Relaxed point defects in Ga2O3 (C2/m)

Each is one defect in a periodic cell, named by the atoms that it adds and removes. Nearby atoms may have rearranged, and its site needn't be the most stable one. Unless it was free, the lattice is the bulk crystal's, which may come from another functional.

One interstitial As atom (AsGa32O48, charge -3), loosely relaxed in r2SCAN:
81
Lattice="7.5162 1.5195 -5.6376 -6.1277 7.5977 -0.0024 4.7393 7.5977 5.6424" pbc="T T T"
O 3.417 6.094 -5.299
Ga 5.278 3.038 -4.64
Ga 5.301 6.044 -4.582
O 7.153 3.046 -4.267
O 1.105 7.674 -4.337
Ga 8.287 4.496 -3.986
Ga 2.07 6.144 -4.017
Ga 2.168 9.204 -3.99
O 4.901 1.537 -3.507
O 4.879 4.528 -3.443
O 5.017 7.54 -3.439
As 4.329 10.602 -3.349
O 2.577 3.084 -2.275
O 8.633 7.61 -2.251
O 2.524 6.097 -2.237
O 2.343 9.075 -2.128
O 2.365 12.205 -2.141
Ga -0.714 9.115 -1.755
Ga 5.407 4.556 -1.698
Ga -0.774 6.068 -1.726
O 0.251 7.569 -1.61
Ga 5.34 7.609 -1.63
O 0.222 4.563 -1.439
O 6.349 6.084 -1.378
Ga 5.611 10.482 -1.443
O 0.235 10.633 -1.356
O 6.45 12.182 -1.292
Ga 2.163 1.519 -1.176
Ga 8.256 9.201 -1.175
Ga 2.135 4.573 -1.116
Ga 8.264 6.128 -1.033
Ga 2.075 7.586 -0.99
Ga 2.146 10.635 -0.989
O 6.236 8.828 -0.605
O -2.085 9.13 -0.531
O 4.065 4.578 -0.398
O -2.091 6.06 -0.418
O 3.949 7.583 -0.362
O 10.156 9.107 -0.391
O 4.071 13.663 -0.409
O -2.04 3.098 -0.294
O 4.051 10.644 -0.239
O -4.216 7.534 0.132
O 1.923 3.12 0.161
O 1.979 6.046 0.315
O 8.193 7.55 0.35
O 8.114 10.644 0.304
O 1.94 9.142 0.42
O 1.982 12.184 0.357
Ga -2.123 7.538 0.912
O -0.209 7.529 0.882
Ga -2.209 10.711 0.923
Ga 3.862 6.127 1.003
Ga 3.893 12.187 1.013
Ga 3.922 15.218 1
Ga 3.804 9.187 1.107
O 5.774 6.134 1.314
O -0.297 4.496 1.371
O -0.319 10.673 1.368
O 5.809 12.218 1.362
Ga 6.723 7.716 1.482
Ga 0.616 6.069 1.613
Ga 6.785 10.688 1.628
Ga 0.644 12.208 1.631
O 5.672 9.224 1.712
Ga 0.597 9.09 1.816
O 3.516 4.634 2.148
O 3.544 13.701 2.14
O 3.492 7.61 2.184
O 3.51 10.755 2.219
O -0.473 8.317 3.132
O 1.121 15.209 3.279
O 1.645 9.341 3.43
O 1.137 12.223 3.396
Ga 3.975 7.595 3.949
Ga -2.13 12.091 3.908
Ga 3.954 10.62 3.97
O -1.174 13.649 4.164
O 4.952 9.115 4.3
Ga 0.848 10.682 4.546
Ga 0.734 13.724 4.499

One interstitial As atom (AsGa32O48, charge -1), loosely relaxed in r2SCAN:
81
Lattice="7.5162 1.5195 -5.6376 -6.1277 7.5977 -0.0024 4.7393 7.5977 5.6424" pbc="T T T"
O 3.501 6.056 -5.24
Ga 5.39 3.021 -4.612
Ga 5.384 6.044 -4.587
O 7.272 3.007 -4.327
O 1.126 7.566 -4.264
Ga 2.128 6.054 -3.989
Ga 2.126 9.099 -3.978
O 5.036 1.495 -3.483
O 5.083 4.53 -3.431
O 5.001 7.506 -3.427
O 4.699 10.099 -3.188
O 2.727 3.017 -2.322
O 2.597 6.083 -2.225
O 8.602 7.599 -2.165
O 2.316 9.136 -2.154
O 7.883 4.52 -2.068
Ga 5.765 4.638 -1.752
Ga -0.748 6.048 -1.692
Ga 5.417 7.742 -1.674
Ga -0.71 9.015 -1.732
O 0.305 4.591 -1.553
Ga 5.449 10.729 -1.587
Ga 5.486 13.632 -1.586
O 0.27 7.533 -1.35
O 6.467 9.208 -1.299
O 6.348 6.266 -1.154
O 6.595 12.171 -1.245
Ga 2.17 1.524 -1.114
Ga 2.226 4.528 -1.143
Ga 8.26 6.114 -0.975
Ga 2.176 7.569 -1.047
Ga 8.356 9.122 -1.004
O 0.021 10.549 -1.03
Ga 2.087 10.613 -0.933
O 4.185 4.671 -0.431
O 4.063 7.687 -0.388
O -2.032 9.008 -0.379
O 10.261 9.052 -0.374
O 4.064 13.651 -0.35
O -2.001 6.074 -0.322
O 4.041 10.673 -0.334
O 1.681 3.034 -0.092
O 2.039 6.086 0.301
O -4.085 7.562 0.334
O 8.18 7.623 0.395
O 2.025 9.126 0.372
O 8.263 10.63 0.375
O 2.029 12.183 0.427
Ga -1.639 10.66 0.496
Ga 3.948 6.149 0.97
Ga 3.934 9.168 1.041
Ga 3.966 15.171 1.005
Ga -2.179 7.518 1.052
Ga 3.926 12.156 1.073
O -0.235 4.579 1.341
O 5.848 9.134 1.349
O -0.258 7.624 1.426
O 5.847 12.147 1.353
O 5.835 6.086 1.49
Ga 0.759 3.03 1.599
Ga 6.877 10.64 1.609
O -0.114 10.658 1.596
Ga 0.762 6.082 1.668
Ga 6.835 7.621 1.681
Ga 0.817 9.083 1.763
Ga 0.804 12.233 1.795
O 3.528 7.659 2.135
O 3.561 10.649 2.227
O 3.537 13.697 2.182
As -3.113 10.645 2.301
O 3.391 5.054 2.406
O 1.244 15.19 3.434
O 1.313 9.098 3.502
O 1.321 12.201 3.528
Ga 4.012 7.495 3.892
Ga 4.151 10.596 3.986
O 5.029 8.997 4.099
O -1.041 13.651 4.318
Ga 0.946 10.641 4.632
Ga 0.837 13.694 4.649
O 2.809 10.624 5.295

One interstitial As atom (AsGa32O48, charge +1), loosely relaxed in r2SCAN:
81
Lattice="7.5162 1.5195 -5.6376 -6.1277 7.5977 -0.0024 4.7393 7.5977 5.6424" pbc="T T T"
O 3.437 6.095 -5.292
Ga 5.3 3.047 -4.591
Ga 5.316 6.042 -4.642
Ga 2.057 9.13 -4.436
O 7.208 3.061 -4.319
O 1.096 7.591 -4.334
Ga 8.246 4.548 -3.968
Ga 2.113 6.091 -3.971
O 5.01 1.518 -3.455
O 4.984 7.613 -3.451
O 4.929 4.575 -3.442
As 3.695 9.135 -2.793
O 2.592 3.058 -2.243
O 2.52 6.132 -2.174
O 8.75 7.584 -2.196
O 2.564 12.089 -2.181
O 2.059 9.103 -1.932
Ga 5.382 4.616 -1.677
Ga -0.683 6.017 -1.719
Ga -0.571 9.137 -1.724
Ga 5.475 7.625 -1.577
Ga 5.475 10.613 -1.583
O 0.31 4.521 -1.368
O 6.446 6.093 -1.388
O 6.439 12.149 -1.374
O 6.514 9.117 -1.336
O 0.227 10.723 -1.283
Ga 2.268 1.502 -1.208
O 0.202 7.54 -1.248
Ga 2.198 4.543 -1.062
Ga 8.369 6.072 -1.063
Ga 8.399 9.108 -1.033
Ga 2.078 7.519 -0.837
Ga 2.087 10.711 -0.84
O 4.061 4.591 -0.365
O -1.997 6.02 -0.39
O 10.26 9.11 -0.354
O -1.971 9.152 -0.428
O 4.105 13.653 -0.369
O 4.064 7.578 -0.323
O 4.076 10.663 -0.312
O -3.995 7.596 0.034
O 2.047 3.009 0.337
O 8.194 7.589 0.319
O 2.006 6.034 0.399
O 8.183 10.631 0.373
O 2.025 12.196 0.399
O 2.014 9.13 0.504
Ga -2.023 7.61 0.736
Ga -2.203 10.672 0.973
Ga 3.959 12.153 1.048
Ga 3.926 15.19 1.022
Ga 3.914 6.071 1.062
Ga 3.909 9.124 1.088
O 5.818 6.07 1.345
O -0.305 4.538 1.402
O -0.275 7.587 1.434
O 5.822 9.118 1.351
O -0.322 10.633 1.41
O 5.859 12.172 1.376
Ga 6.825 7.591 1.569
Ga 6.823 10.636 1.638
Ga 0.691 6.045 1.709
Ga 0.669 12.157 1.676
Ga 0.676 9.13 1.766
O 3.552 4.541 2.195
O 3.535 7.585 2.199
O -2.479 9.11 2.157
O 3.581 10.652 2.227
O 3.601 13.671 2.173
O 1.279 15.175 3.281
O 1.206 12.128 3.423
O 1.217 9.127 3.493
Ga 4.038 7.576 3.94
Ga 4.055 10.597 3.99
Ga -2.086 12.141 3.962
O 5.065 9.08 4.227
O -1.075 13.661 4.212
Ga 0.846 13.676 4.461
Ga 0.822 10.641 4.627
O 2.715 10.634 5.288

One interstitial As atom (AsGa32O48, charge +3), loosely relaxed in r2SCAN:
81
Lattice="7.5162 1.5195 -5.6376 -6.1277 7.5977 -0.0024 4.7393 7.5977 5.6424" pbc="T T T"
O 3.41 6.124 -5.284
Ga 1.364 9.181 -5.234
Ga 5.383 6.062 -4.637
Ga 5.188 3.138 -4.457
O 0.904 7.624 -4.276
O 7.088 3.052 -4.202
Ga 1.976 6.092 -3.985
Ga 8.206 4.489 -3.948
As 3.25 8.166 -3.474
O 4.827 1.55 -3.407
O 4.884 4.69 -3.37
O 5.049 7.818 -3.334
O 2.527 3.045 -2.206
O 2.439 6.058 -2.164
O 2.76 9.143 -2.156
O 2.619 12.153 -2.2
O 8.795 7.639 -2.112
Ga -0.647 9.144 -1.704
Ga 5.445 10.699 -1.66
Ga 5.455 4.583 -1.624
Ga -0.683 6.044 -1.618
Ga 5.408 13.726 -1.597
Ga 5.573 7.636 -1.481
O 0.337 10.656 -1.405
O 6.437 12.214 -1.36
O 0.254 4.499 -1.308
O 6.488 6.086 -1.346
O 0.28 7.6 -1.35
O 6.469 9.195 -1.317
Ga 2.262 1.58 -1.061
Ga 2.174 4.533 -1.029
Ga 8.391 6.071 -1.029
Ga 8.337 9.16 -0.969
Ga 2.219 10.702 -1.007
Ga 2.128 7.532 -0.881
O 4.102 7.561 -0.383
O -1.997 9.126 -0.372
O 4.106 4.532 -0.335
O -2.017 6.146 -0.254
O 10.304 9.158 -0.318
O 4.119 10.653 -0.341
O 4.073 13.665 -0.295
O 2.046 9.144 0.295
O 2.034 2.986 0.37
O 2.04 6.007 0.37
O 8.132 7.631 0.396
O 8.147 10.666 0.388
O 2.037 12.155 0.378
O -4.205 7.594 0.524
Ga 3.954 6.03 0.989
Ga -1.856 7.74 0.951
Ga 3.949 9.151 0.961
Ga -2.186 10.669 1.095
Ga 3.891 12.139 1.105
Ga 3.774 15.144 1.16
O 5.826 6.095 1.433
O -0.091 7.599 1.437
O 5.808 9.096 1.438
O -0.262 10.62 1.395
O 5.786 12.149 1.393
O -0.279 4.564 1.475
Ga 6.826 7.602 1.738
Ga 0.832 9.17 1.724
Ga 6.782 10.638 1.666
Ga 0.694 12.163 1.672
Ga 0.812 6.025 1.763
O 3.422 7.6 2.011
O 3.585 4.59 2.25
O -2.476 9.093 2.182
O 3.558 10.578 2.236
O 3.476 13.631 2.291
O 1.181 12.173 3.447
O 1.282 9.134 3.5
O 1.166 15.203 3.53
Ga 3.78 7.595 3.72
Ga 4.011 10.577 4.018
O 4.96 8.966 4.392
O -1.175 13.83 4.364
Ga 0.814 10.663 4.617
Ga 0.841 13.645 4.572
O 2.684 10.675 5.332

One interstitial As atom (AsGa32O48, charge +5), loosely relaxed in r2SCAN:
81
Lattice="7.5162 1.5195 -5.6376 -6.1277 7.5977 -0.0024 4.7393 7.5977 5.6424" pbc="T T T"
O 3.425 6.083 -5.269
Ga 5.365 3.066 -4.671
Ga 5.307 6.056 -4.553
O 7.27 3.061 -4.357
O 1.106 7.57 -4.29
Ga 8.143 4.632 -3.969
Ga 2.053 6.037 -4.004
Ga 2.012 9.11 -3.913
O 5.09 1.512 -3.559
O 5.029 4.498 -3.398
O 4.957 7.573 -3.403
Ga 4.063 1.504 -2.16
O 2.577 6.024 -2.237
O 8.599 7.661 -2.243
O 2.623 9.109 -2.184
O 2.552 12.185 -2.231
O 2.691 2.868 -2.15
Ga 5.496 7.525 -1.664
Ga 5.501 10.649 -1.724
Ga 5.454 4.442 -1.615
Ga -0.673 6.18 -1.619
O 0.326 4.602 -1.428
O 6.406 12.189 -1.352
O 6.421 5.988 -1.321
O 0.296 7.786 -1.254
O 6.364 9.098 -1.266
O 0.3 10.434 -1.255
Ga 2.281 7.539 -1.152
Ga 8.328 6.105 -1.084
Ga 2.291 10.686 -1.131
Ga 2.216 4.577 -1.012
Ga 8.275 9.097 -0.971
Ga 1.805 1.519 -0.809
O 10.198 9.106 -0.4
O 4.124 10.615 -0.362
O 4.085 13.669 -0.369
O 4.077 4.522 -0.332
O -2.049 6.127 -0.345
O 4.117 7.599 -0.349
O -1.803 9.124 -0.323
As -0.007 9.121 0.007
O 2.003 3.044 0.349
O 2.039 6.131 0.333
O 1.785 9.116 0.331
O 2.038 12.101 0.348
O -4.129 7.625 0.362
O 8.183 7.558 0.354
O 8.182 10.653 0.395
Ga 4.338 9.123 0.801
Ga 3.908 6.071 1.012
Ga 3.878 12.195 1.034
Ga 3.967 15.153 0.977
Ga -2.305 7.553 1.137
Ga -2.3 10.702 1.153
O -0.301 4.648 1.322
O -0.323 7.802 1.256
O -0.323 10.459 1.255
O 5.8 6.038 1.432
O 5.773 12.09 1.445
O 5.99 9.066 1.505
Ga 0.657 6.2 1.612
Ga 0.661 12.053 1.623
Ga 6.901 7.473 1.672
Ga 6.88 10.66 1.684
O 3.538 4.624 2.237
O 3.447 7.769 2.152
O -2.637 9.131 2.19
Ga 2.086 9.127 2.167
O 3.439 10.489 2.169
O 3.578 13.703 2.246
O 1.16 12.129 3.396
O 1.023 9.126 3.542
O 1.311 15.34 3.475
Ga 3.995 7.572 3.963
Ga 3.975 10.758 3.977
Ga -2.063 12.197 3.999
O 4.882 9.166 4.15
O -1.035 13.736 4.198
Ga 0.855 13.634 4.609
Ga 0.771 10.678 4.659
O 2.683 10.674 5.285

One interstitial As atom (AsGa32O48, charge -2, atomic moments summing to 0.7 μB), loosely relaxed in r2SCAN:
81
Lattice="7.5162 1.5195 -5.6376 -6.1277 7.5977 -0.0024 4.7393 7.5977 5.6424" pbc="T T T"
O 3.415 6.102 -5.298
Ga 5.264 3.019 -4.65
Ga 5.272 6.042 -4.592
O 1.076 7.626 -4.353
O 7.164 3.028 -4.271
Ga 8.2 4.534 -4.014
Ga 2.063 6.109 -4.017
Ga 2.104 9.137 -4.015
O 4.893 1.529 -3.503
O 4.888 4.519 -3.458
O 5.018 7.548 -3.446
As 4.477 10.611 -3.261
O 8.582 7.632 -2.268
O 2.586 3.082 -2.233
O 2.543 6.098 -2.243
O 2.401 9.102 -2.182
O 2.432 12.178 -2.2
Ga 5.399 4.557 -1.707
Ga -0.744 6.08 -1.72
Ga -0.725 9.114 -1.748
O 0.281 7.587 -1.628
Ga 5.381 7.624 -1.644
O 0.253 4.574 -1.416
O 6.369 6.075 -1.408
O 0.239 10.635 -1.388
Ga 5.632 10.522 -1.281
Ga 8.219 9.203 -1.199
O 6.457 12.212 -1.249
Ga 2.167 1.516 -1.148
Ga 2.16 4.584 -1.093
Ga 8.278 6.116 -1.054
Ga 2.113 7.601 -1.02
Ga 2.141 10.632 -1.006
O 6.307 8.83 -0.607
O -2.082 9.115 -0.5
O 4.067 4.587 -0.396
O -2.094 6.043 -0.443
O 3.984 7.607 -0.372
O 10.145 9.108 -0.392
O 4.063 13.652 -0.42
O 4.046 10.638 -0.204
O 1.939 3.098 0.23
O -4.19 7.534 0.191
O 2.002 6.058 0.308
O 8.101 10.648 0.312
O 1.988 12.177 0.32
O 8.191 7.516 0.359
O 1.939 9.14 0.386
Ga -2.142 7.5 0.88
O -0.214 7.515 0.853
Ga -2.199 10.752 0.943
Ga 3.879 6.151 1.011
Ga 3.876 12.177 1.041
Ga 3.894 15.204 0.994
Ga 3.791 9.183 1.128
O -0.329 4.525 1.34
O 5.785 6.142 1.308
O -0.308 10.703 1.33
O 5.795 12.187 1.388
Ga 6.743 7.713 1.508
Ga 0.626 6.075 1.584
Ga 0.663 12.223 1.616
O 5.675 9.219 1.708
Ga 6.804 10.676 1.666
Ga 0.54 9.092 1.755
O 3.525 4.665 2.157
O 3.484 7.618 2.195
O 3.537 13.688 2.154
O 3.464 10.737 2.254
O -0.658 8.39 3.034
O 1.123 15.212 3.313
O 1.52 9.252 3.416
O 1.128 12.211 3.388
Ga -2.122 12.113 3.916
Ga 3.974 7.607 3.96
Ga 3.993 10.639 3.986
O -1.165 13.669 4.179
O 4.965 9.12 4.318
Ga 0.851 10.68 4.537
Ga 0.734 13.716 4.5
O 2.69 10.675 5.324

One interstitial As atom (AsGa32O48, atomic moments summing to 0.7 μB), loosely relaxed in r2SCAN:
81
Lattice="7.5162 1.5195 -5.6376 -6.1277 7.5977 -0.0024 4.7393 7.5977 5.6424" pbc="T T T"
O 3.442 6.088 -5.294
Ga 5.361 6.036 -4.658
Ga 5.282 3.043 -4.584
Ga 2.055 9.138 -4.482
O 7.18 3.058 -4.342
O 1.094 7.593 -4.333
Ga 8.287 4.49 -3.956
Ga 2.143 6.115 -3.954
O 5.19 7.578 -3.562
O 4.923 4.576 -3.451
O 5.018 1.511 -3.446
As 3.523 9.265 -2.729
O 2.597 3.05 -2.24
O 2.545 6.111 -2.16
O 8.726 7.594 -2.195
O 2.526 12.126 -2.153
O 1.927 9.104 -1.856
Ga 5.372 4.649 -1.685
Ga -0.681 5.995 -1.732
Ga 5.368 7.666 -1.692
Ga -0.509 9.126 -1.722
Ga 5.418 10.612 -1.64
O 0.325 4.503 -1.378
O 6.394 6.147 -1.379
O 6.413 12.138 -1.36
O 0.217 7.496 -1.263
O 6.457 9.119 -1.327
O 0.206 10.759 -1.274
Ga 2.32 1.486 -1.199
Ga 8.324 6.099 -1.056
Ga 2.204 4.525 -1.044
Ga 8.348 9.112 -1.034
Ga 2.087 7.5 -0.827
Ga 2.064 10.739 -0.814
O -1.938 9.113 -0.455
O 4.064 4.583 -0.358
O -1.995 6.003 -0.436
O 10.24 9.109 -0.362
O 4.091 13.673 -0.372
O 4.045 7.586 -0.312
O 4.071 10.692 -0.278
O -3.976 7.578 0.042
O 2.081 2.97 0.342
O 8.178 7.604 0.325
O 2.017 6.008 0.406
O 8.167 10.627 0.381
O 2.022 12.234 0.408
O 2.027 9.158 0.538
Ga -2.014 7.574 0.81
Ga -2.156 10.641 0.964
Ga 3.967 12.162 1.049
Ga 3.923 15.192 1.019
Ga 3.909 6.062 1.065
Ga 3.899 9.134 1.095
O -0.243 4.474 1.357
O 5.806 6.079 1.356
O -0.2 7.577 1.372
O 5.806 9.138 1.369
O -0.276 10.658 1.389
O 5.865 12.201 1.396
Ga 6.797 7.608 1.56
Ga 6.809 10.655 1.647
Ga 0.678 6.012 1.706
Ga 0.677 12.182 1.683
Ga 0.668 9.133 1.774
O -2.292 9.099 2.091
O 3.565 4.524 2.198
O 3.539 7.581 2.208
O 3.59 13.672 2.164
O 3.589 10.662 2.25
O 1.263 15.167 3.268
O 1.192 12.12 3.427
O 1.191 9.127 3.506
Ga 4.036 7.568 3.949
Ga 4.067 10.576 4.009
Ga -2.091 12.139 3.968
O 5.084 9.061 4.245
O -1.071 13.657 4.226
Ga 0.869 13.669 4.468
Ga 0.8 10.641 4.634
O 2.705 10.621 5.28

One interstitial As atom (AsGa32O48, charge +2, atomic moments summing to 0.7 μB), loosely relaxed in r2SCAN:
81
Lattice="7.5162 1.5195 -5.6376 -6.1277 7.5977 -0.0024 4.7393 7.5977 5.6424" pbc="T T T"
O 3.442 6.122 -5.276
Ga 5.264 3.061 -4.601
Ga 5.318 6.051 -4.635
O 7.163 3.098 -4.314
O 1.042 7.521 -4.329
Ga 1.876 9.109 -4.305
Ga 8.219 4.571 -3.98
Ga 2.095 6.042 -3.987
O 4.977 1.51 -3.473
O 4.903 4.59 -3.447
O 5.021 7.66 -3.395
As 3.909 9.167 -2.738
O 2.594 3.038 -2.211
O 2.52 6.103 -2.2
O 8.748 7.571 -2.186
O 2.095 9.063 -2.226
O 2.569 12.079 -2.209
Ga 5.375 4.58 -1.686
Ga -0.713 6.011 -1.717
Ga -0.663 9.117 -1.728
Ga 5.568 7.588 -1.502
Ga 5.579 10.675 -1.51
O 0.295 4.52 -1.377
O 6.47 6.035 -1.385
O 6.482 12.222 -1.36
O 0.191 7.547 -1.292
O 6.538 9.124 -1.323
O 0.224 10.671 -1.344
Ga 2.207 1.522 -1.096
Ga 2.192 4.541 -1.061
Ga 8.377 6.046 -1.054
Ga 8.421 9.113 -1.039
Ga 2.074 7.505 -0.937
Ga 2.076 10.7 -0.931
O 4.071 4.582 -0.361
O -2.017 6.051 -0.361
O 4.075 7.588 -0.37
O -2.007 9.141 -0.391
O 10.259 9.113 -0.357
O 4.092 10.641 -0.358
O 4.093 13.634 -0.366
O -4.079 7.598 0.261
O 8.171 7.577 0.343
O 2.026 9.12 0.328
O 2.051 3.005 0.36
O 2.024 6.04 0.363
O 8.17 10.647 0.353
O 2.025 12.159 0.369
Ga -1.954 7.612 0.751
Ga 3.923 6.073 1.047
Ga 3.933 9.115 1.033
Ga -2.18 10.686 0.994
Ga 3.928 12.134 1.048
Ga 3.884 15.157 1.024
O -0.311 4.57 1.404
O 5.826 6.096 1.36
O -0.212 7.601 1.414
O 5.836 9.103 1.368
O -0.286 10.642 1.384
O 5.836 12.128 1.368
Ga 0.736 6.052 1.703
Ga 6.853 7.597 1.663
Ga 0.746 9.15 1.7
Ga 6.84 10.617 1.665
Ga 0.687 12.18 1.676
O 3.559 4.552 2.197
O 3.512 7.598 2.164
O -2.398 9.112 2.211
O 3.545 10.615 2.192
O 3.539 13.645 2.18
O 1.213 12.174 3.432
O 1.234 15.193 3.415
O 1.226 9.132 3.454
Ga 4.02 7.597 3.914
Ga 4.035 10.603 3.959
Ga -2.098 12.178 3.966
O 5.04 9.093 4.247
O -1.095 13.694 4.236
Ga 0.861 10.66 4.591
Ga 0.806 13.675 4.554
O 2.71 10.653 5.279

One interstitial As atom (AsGa32O48, charge +4, atomic moments summing to 0.9 μB), loosely relaxed in r2SCAN:
81
Lattice="7.5162 1.5195 -5.6376 -6.1277 7.5977 -0.0024 4.7393 7.5977 5.6424" pbc="T T T"
O 3.402 6.159 -5.253
Ga 1.382 9.232 -5.287
Ga 5.383 6.056 -4.629
Ga 5.199 3.138 -4.448
O 7.105 3.059 -4.199
O 1.061 7.674 -4.218
Ga 1.94 6.004 -4.048
Ga 8.217 4.502 -3.946
As 3.177 8.128 -3.467
O 4.857 1.54 -3.402
O 4.889 4.684 -3.373
O 4.941 7.776 -3.322
O 2.549 3.092 -2.239
O 2.487 6.155 -2.249
O 2.68 9.083 -2.169
O 2.626 12.166 -2.19
O 8.83 7.643 -2.116
Ga -0.648 9.152 -1.683
Ga 5.441 10.705 -1.656
Ga 5.46 4.596 -1.627
Ga -0.684 6.055 -1.6
Ga 5.418 13.731 -1.614
Ga 5.554 7.631 -1.473
O 0.334 10.667 -1.396
O 0.287 4.518 -1.336
O 6.496 6.098 -1.344
O 0.27 7.607 -1.321
O 6.458 9.189 -1.325
O 6.446 12.216 -1.348
Ga 2.281 1.629 -1.121
Ga 2.193 4.558 -1.034
Ga 8.403 6.087 -1.011
Ga 8.325 9.145 -0.966
Ga 2.204 10.721 -1
Ga 2.111 7.556 -0.86
O 4.095 4.544 -0.35
O 4.088 7.57 -0.377
O -2.018 9.125 -0.369
O 4.094 10.639 -0.358
O 10.328 9.134 -0.29
O 4.113 13.697 -0.268
O -2.023 6.136 -0.245
O 2.033 2.977 0.349
O 2.034 6.01 0.338
O 2.033 9.157 0.299
O 8.147 7.633 0.407
O 8.161 10.661 0.377
O 2.039 12.176 0.389
O -4.206 7.522 0.621
Ga 3.958 6.034 0.984
Ga -1.891 7.732 0.959
Ga 3.941 9.151 0.968
Ga -2.197 10.656 1.094
Ga 3.868 12.135 1.112
Ga 3.82 15.164 1.161
O 5.823 6.087 1.446
O 5.804 9.073 1.443
O -0.274 10.609 1.404
O 5.758 12.09 1.371
O -0.278 4.57 1.471
O -0.125 7.585 1.457
Ga 6.787 10.603 1.636
Ga 6.834 7.585 1.745
Ga 0.816 9.153 1.726
Ga 0.681 12.15 1.673
Ga 0.814 6.027 1.759
O 3.397 7.593 2.004
O 3.579 4.589 2.239
O -2.497 9.084 2.191
O 3.551 10.576 2.241
O 3.536 13.657 2.287
O 1.184 12.168 3.449
O 1.305 9.105 3.496
O 1.164 15.209 3.55
Ga 3.743 7.582 3.709
Ga 4.028 10.591 4.016
O 4.97 8.964 4.385
O -1.172 13.843 4.375
Ga 0.834 10.642 4.588
Ga 0.845 13.635 4.57
O 2.688 10.68 5.325
